Relaxed structures from a DFT study of gaseous V(NEtMe)3; name: tris(ethylmethylamido)vanadium

They can include metastable forms and fragments. An ion may have rearranged or come apart. Learned potentials proposed many of the starting structures.

The neutral form of V(NEtMe)3 (9 C, 24 H, 3 N and 1 V atoms, triplet), relaxed in ωB97X-D3(BJ):
37
pbc="F F F"
V 0.146 -0.461 -0.096
C -0.632 2.589 0.204
C 0.789 2.349 0.697
N 1.179 0.964 0.547
C 2.537 0.707 0.975
H -1.35 1.961 0.756
H -0.925 3.643 0.336
H -0.718 2.34 -0.866
H 0.868 2.653 1.763
H 1.49 3.008 0.143
H 2.683 0.95 2.047
H 2.791 -0.362 0.856
H 3.284 1.291 0.399
C -0.285 -0.349 3.157
C -1.427 -1.04 2.424
N -1.233 -1.144 0.987
C -2.32 -1.888 0.371
H -0.47 -0.36 4.242
H 0.672 -0.862 2.969
H -0.171 0.695 2.832
H -2.375 -0.501 2.632
H -1.562 -2.058 2.845
H -2.153 -1.997 -0.71
H -2.408 -2.904 0.803
H -3.295 -1.382 0.52
C 2.107 -1.242 -2.176
C 0.831 -0.82 -2.896
N -0.214 -0.513 -1.942
C -1.422 -0.013 -2.557
H 2.896 -1.545 -2.881
H 1.915 -2.104 -1.511
H 2.507 -0.409 -1.574
H 1.049 0.057 -3.54
H 0.503 -1.631 -3.58
H -2.168 0.238 -1.786
H -1.238 0.902 -3.156
H -1.88 -0.762 -3.234

The cation of V(NEtMe)3 (9 C, 24 H, 3 N and 1 V atoms, charge +1, doublet), relaxed in ωB97X-D3(BJ):
37
pbc="F F F"
V 0.241 -0.212 -0.145
C 0.848 3.06 -1.093
C 1.686 2.485 0.033
N 1.296 1.127 0.395
C 2.079 0.521 1.468
H -0.215 3.098 -0.814
H 1.177 4.084 -1.317
H 0.945 2.459 -2.01
H 1.598 3.114 0.937
H 2.756 2.478 -0.243
H 1.89 0.999 2.444
H 1.819 -0.556 1.584
H 3.158 0.564 1.245
C -0.392 -2.065 3.192
C -0.87 -0.803 2.479
N -0.942 -0.955 1.018
C -2.142 -1.667 0.58
H -0.367 -1.898 4.28
H -1.058 -2.92 3.003
H 0.622 -2.347 2.867
H -0.205 0.04 2.717
H -1.871 -0.512 2.841
H -2.151 -1.785 -0.511
H -2.187 -2.67 1.034
H -3.048 -1.113 0.881
C 0.997 -1.55 -2.042
C -0.125 -0.725 -2.684
N -0.66 0.151 -1.652
C -1.811 0.96 -1.99
H 1.477 -2.239 -2.749
H 0.622 -2.209 -1.227
H 1.827 -0.905 -1.674
H 0.275 -0.141 -3.531
H -0.909 -1.396 -3.08
H -2.151 1.513 -1.103
H -1.566 1.688 -2.783
H -2.642 0.327 -2.348

The anion of V(NEtMe)3 (9 C, 24 H, 3 N and 1 V atoms, charge -1, quartet), relaxed in ωB97X-D3(BJ):
37
pbc="F F F"
V -0.064 0.136 -0.338
C -1.298 2.787 1.055
C 0.226 2.866 1.06
N 0.833 1.765 0.365
C 2.267 1.86 0.393
H -1.635 1.84 1.509
H -1.747 3.631 1.608
H -1.68 2.805 0.02
H 0.572 2.911 2.125
H 0.538 3.847 0.621
H 2.689 1.839 1.43
H 2.72 1.019 -0.16
H 2.65 2.801 -0.072
C 0.513 -1.102 2.583
C -0.939 -1.371 2.197
N -1.251 -0.891 0.879
C -2.621 -1.161 0.538
H 0.73 -1.457 3.606
H 1.197 -1.614 1.885
H 0.734 -0.024 2.522
H -1.603 -0.899 2.967
H -1.139 -2.469 2.288
H -2.841 -0.809 -0.484
H -2.871 -2.251 0.569
H -3.351 -0.662 1.224
C 1.139 -2.66 -1.421
C 0.796 -1.764 -2.608
N 0.277 -0.488 -2.196
C -0.012 0.343 -3.334
H 1.51 -3.645 -1.754
H 0.253 -2.807 -0.782
H 1.917 -2.189 -0.796
H 1.711 -1.645 -3.243
H 0.067 -2.306 -3.262
H -0.388 1.328 -3.007
H 0.886 0.533 -3.973
H -0.783 -0.097 -4.015
